Relaxed surfaces of YInS3 (Pnma)

Miller indices refer to the conventional cell with roughly a = 7.1 Å, b = 9.7 Å, c = 6.5 Å. A slab's termination, or an adsorbate's site, needn't be the most stable one. Unless it was free, the lattice is the bulk crystal's, which may come from another functional.

A (121) slab (16 In, 48 S and 16 Y atoms), relaxed in r2SCAN with the first 30 atoms held:
80
Lattice="9.5841 0 0 -0.8204 13.5908 0 0 0 28.2145" pbc="T T F"
Y 0.066 2.296 11.913
Y 4.479 2.006 12.207
In 2.601 5.204 12.409
In 7.393 5.204 12.409
S -0.153 11.017 12.386
In 2.191 12 12.409
In 6.983 12 12.409
S 4.535 12.982 12.431
Y 0.723 8.403 12.61
Y 5.136 8.113 12.904
S 5.049 5.239 13.391
S 7.783 7.633 13.39
S 2.13 3.014 13.609
S 3.072 9.818 13.601
S 8.774 0.463 13.77
S 1.631 6.591 14.445
S 8.275 4.04 14.605
S 6.512 10.827 14.614
S 5.356 1.815 14.824
S 1.801 13.012 14.824
Y 4.448 12.532 15.311
Y -0.723 12.242 15.604
In 3.011 1.85 15.806
In 7.803 1.85 15.806
S 5.049 7.663 15.784
In 2.601 8.645 15.806
In 7.393 8.645 15.806
S 0.153 9.628 15.828
Y 5.925 5.048 16.008
Y 0.754 4.758 16.301
S 1.606 0.007 7.495
S 6.767 4.664 7.622
S 1.938 6.345 7.91
S 4.842 8.348 7.895
S 7.37 11.081 7.993
S 5.281 0.954 8.591
Y 4.573 5.816 8.75
In 2.698 1.576 8.906
In 7.117 2.602 8.947
Y 9.085 5.663 8.988
In 2.478 8.572 8.987
S 0.018 2.927 9.108
In 6.945 8.961 9.236
Y -0.044 12 9.386
Y 5.335 12.152 9.435
S 2.612 11.018 9.726
S -0.14 8.451 9.795
S 3.528 3.688 10.198
S 6.577 6.589 10.4
S 7.512 13.486 10.419
S 2.196 0.57 11.209
S 3.125 7.371 11.208
S 5.806 10.083 11.167
S 6.956 2.853 11.493
S 0.202 5.216 11.537
S 0.619 1.838 16.677
S 3.449 4.201 16.722
S 8.209 6.484 17.005
S 3.778 10.562 17.048
S 6.459 13.274 17.006
S 3.827 0.465 17.814
S 2.072 7.159 17.795
S 6.876 3.366 18.016
S 0.14 12.194 18.42
S 6.972 9.627 18.488
Y 4.249 8.493 18.78
Y 0.044 8.645 18.829
In 2.639 11.684 18.979
S 0.802 4.127 19.106
Y 1.32 1.391 19.226
In 7.106 12.073 19.228
In 3.287 4.452 19.267
In 7.706 5.478 19.308
Y 5.831 1.238 19.464
S 5.123 6.1 19.623
S 2.215 9.564 20.221
S 8.466 0.709 20.304
S 4.742 12.296 20.319
S 3.638 2.39 20.592
S 8.798 7.047 20.72

A (021) slab (12 In, 36 S and 12 Y atoms), relaxed in r2SCAN with the first 22 atoms held:
60
Lattice="7.0611 0 0 0 16.1714 0 0 0 26.9972" pbc="T T F"
S 1.271 13.368 11.526
S 3.925 16.121 11.596
Y 0.724 7.454 12.03
S 4.802 12.628 12.078
In 0 3.187 12.198
In 0 11.272 12.198
S 2.259 9.916 12.318
Y 6.337 15.091 12.365
S 3.136 6.423 12.799
S 5.79 9.176 12.87
S 2.259 2.686 13.463
S 6.667 5.439 13.534
S 5.79 1.945 14.016
Y 2.806 12.943 13.968
In 3.531 0.59 14.135
In 3.531 8.675 14.135
Y 4.255 4.408 14.303
S 1.271 15.405 14.255
S 0.394 11.912 14.737
S 4.802 14.665 14.808
S 1.271 8.174 15.401
S 3.925 10.927 15.472
S 1.109 2.27 7.576
S 4.713 2.142 7.897
In 0.468 8.53 7.892
S 5.858 14.423 8.396
In 6.591 0.599 8.456
S 2.267 15.254 8.56
S 3.282 11.711 8.77
Y 6.48 3.956 8.862
Y 0.964 12.943 8.937
S 2.539 7.859 9.642
Y 2.781 1.74 9.717
S 6.153 6.693 9.706
S 6.742 10.586 9.661
In 3.904 13.972 9.93
S 1.567 4.243 10.395
In 3.863 5.933 10.489
Y 4.221 9.929 10.465
S 0.322 0.939 10.903
S 4.758 3.611 10.989
Y 0.726 2.087 15.837
S 2.121 4.562 16.011
In 0.063 6.101 16.093
S 4.881 7.45 16.059
In 0.427 14.12 16.42
Y 6.325 10.121 16.641
S 5.852 3.986 16.761
S 3.16 1.339 17.017
Y 4.581 15.11 17.434
S 6.842 0.229 17.502
In 3.6 3.716 17.797
Y 2.813 7.968 17.835
S 5.859 12.823 17.777
In 3.104 11.345 17.871
S 2.377 13.697 17.936
S 1.15 9.968 18.493
S 4.665 9.697 18.815
S 1.054 6.237 18.945
S 2.962 5.569 19.405

A (101) slab (12 In, 36 S and 12 Y atoms), relaxed in r2SCAN with the first 26 atoms held:
60
Lattice="9.5841 0 0 0 9.6709 0 0 0 29.6358" pbc="T T F"
Y 0.097 7.253 12.147
S 3.893 0.715 12.424
S 3.893 4.121 12.424
S 7.332 5.55 12.437
S 7.332 8.956 12.437
Y 1.543 2.418 12.714
Y 5.957 2.418 13.127
S 8.603 2.418 13.81
S 0.974 5.55 14.144
S 0.974 8.956 14.144
S 4.392 7.253 14.343
In 3.422 0 14.818
In 8.214 0 14.818
In 3.422 4.835 14.818
In 8.214 4.835 14.818
S 2.451 2.418 15.292
S 5.869 0.715 15.492
S 5.869 4.121 15.492
S 7.824 7.253 15.826
Y 0.886 7.253 16.509
Y 5.3 7.253 16.922
S 9.095 0.715 17.199
S 9.095 4.121 17.199
S 2.95 5.55 17.211
S 2.95 8.956 17.211
Y 6.746 2.418 17.489
S 8.067 0.747 7.662
S 8.067 4.088 7.662
Y 5.977 2.418 8.381
S 3.058 2.418 8.675
Y 0.194 2.418 8.827
S 5.208 5.37 9.147
S 5.208 9.136 9.147
S 8.834 7.253 9.562
In 7.662 5.076 9.9
In 7.662 9.43 9.9
In 3.036 0.069 10.103
In 3.036 4.766 10.103
S 7.124 2.418 10.674
S 0.682 0.575 10.812
S 0.682 4.26 10.812
S 2.631 7.253 10.957
Y 5.268 7.253 11.72
Y 1.575 2.418 17.915
S 4.212 2.418 18.679
S 6.161 5.41 18.823
S 6.161 9.096 18.823
S 9.304 7.253 18.962
In 3.807 4.905 19.533
In 3.807 9.602 19.533
In 8.765 0.241 19.736
In 8.765 4.595 19.736
S 7.594 2.418 20.074
S 1.635 0.535 20.488
S 1.635 4.301 20.488
Y 6.649 7.253 20.808
S 3.785 7.253 20.961
Y 0.867 7.253 21.255
S 8.361 5.583 21.974
S 8.361 8.923 21.974

A (111) slab (24 In, 72 S and 24 Y atoms), relaxed in r2SCAN with the first 44 atoms held:
120
Lattice="11.6415 0 0 4.4265 17.7586 0 0 0 28.1435" pbc="T T F"
In 12.051 2.088 11.931
In 10.247 6.528 11.931
In 8.443 10.968 11.931
In 6.64 15.407 11.931
S 6.179 3.924 12.242
S 8.494 8.346 12.219
S 14.213 12.803 12.242
S 4.887 17.226 12.219
S 2.978 2.084 12.576
S 11.012 10.964 12.576
S 3.188 5.859 13.151
S 11.222 14.739 13.151
Y 6.591 6.627 13.256
Y 14.625 15.506 13.256
Y 8.083 2.47 13.626
Y 4.475 11.349 13.626
S 9.009 5.074 13.75
S 5.401 13.953 13.75
S 11.696 7.537 13.905
S 8.088 16.416 13.905
In 4.426 3.72 14.072
In 2.623 8.16 14.072
In 12.46 12.6 14.072
In 10.657 17.039 14.072
S 5.191 8.783 14.238
S 13.225 17.662 14.238
S 11.486 2.367 14.394
S 7.878 11.247 14.394
Y 12.412 4.971 14.518
Y 8.804 13.851 14.518
Y 2.262 0.814 14.888
Y 10.296 9.693 14.888
S 5.665 1.582 14.993
S 13.699 10.461 14.993
S 5.875 5.357 15.567
S 13.909 14.236 15.567
S 2.674 3.517 15.901
S 8.392 7.974 15.924
S 10.708 12.396 15.901
S 4.785 16.853 15.924
In 10.247 0.913 16.212
In 8.443 5.352 16.212
In 6.64 9.792 16.212
In 4.836 14.232 16.212
In 10.182 11.87 7.129
S 7.86 13.427 7.103
S 6.266 9.453 7.869
S 10.755 16.125 8.086
S 9.617 0.963 8.153
In 8.398 15.346 8.434
S 5.967 2.32 8.479
S 2.351 8.289 8.463
S 11.717 5.923 8.638
S 3.504 11.522 8.711
Y 6.45 11.989 8.926
S 7.059 17.258 9.029
In 7.427 0.489 9.234
Y 10.283 3.453 9.343
S 11.968 12.831 9.348
S 3.55 4.373 9.384
S 8.317 5.38 9.357
S 0.977 2.043 9.48
Y 7.886 8.123 9.534
In 4.416 9.167 9.502
S 9.01 10.658 9.489
Y 15.942 17.262 9.522
S 10.92 7.553 9.666
S 5.134 14.558 9.718
In 5.988 4.567 9.758
Y 12.783 10.263 9.915
In 14.409 13.597 9.852
Y 3.841 1.719 10.024
Y 2.263 6.429 10.449
Y 11.087 15.089 10.516
S 13.673 15.981 10.628
S 5.571 7.135 10.677
S 8.441 14.004 10.906
S 6.017 0.009 11.353
S 9.442 2.09 11.406
S 5.949 11.04 11.375
S 11.952 4.729 11.693
S 2.716 9.094 11.671
S 2.594 7.193 16.531
S 4.967 11.642 16.647
S 10.833 16.23 16.609
S 11.013 5.322 16.844
S 7.49 14.105 16.802
S 8.507 2.626 16.92
S 3.269 0.183 17.419
Y 3.1 9.68 17.429
S 11.134 9.226 17.536
Y 5.759 1.147 17.651
Y 4.758 5.971 17.975
Y 12.91 14.802 17.992
S 5.613 8.595 18.214
In 2.486 3.222 18.439
In 10.682 11.692 18.351
In 9.011 15.603 18.351
In 12.351 7.082 18.511
S 13.339 12.046 18.518
S 14.145 17.264 18.488
S 12.006 2.004 18.637
S 7.596 5.654 18.603
Y 8.712 8.174 18.617
S 4.163 14.52 18.605
Y 5.399 17.02 18.614
S 8.267 10.909 18.679
S 4.926 3.353 18.833
Y 9.91 4.237 19.134
Y 6.364 13.021 19.171
S 10.71 13.98 19.403
S 2.425 5.496 19.453
S 2.496 8.842 19.929
S 10.621 17.656 19.943
In 8.349 0.932 19.993
S 7.174 15.478 20.049
S 10.46 6.736 20.117
In 3.068 11.128 20.392
S 9.149 2.772 21.165
S 5.041 12.023 21.245
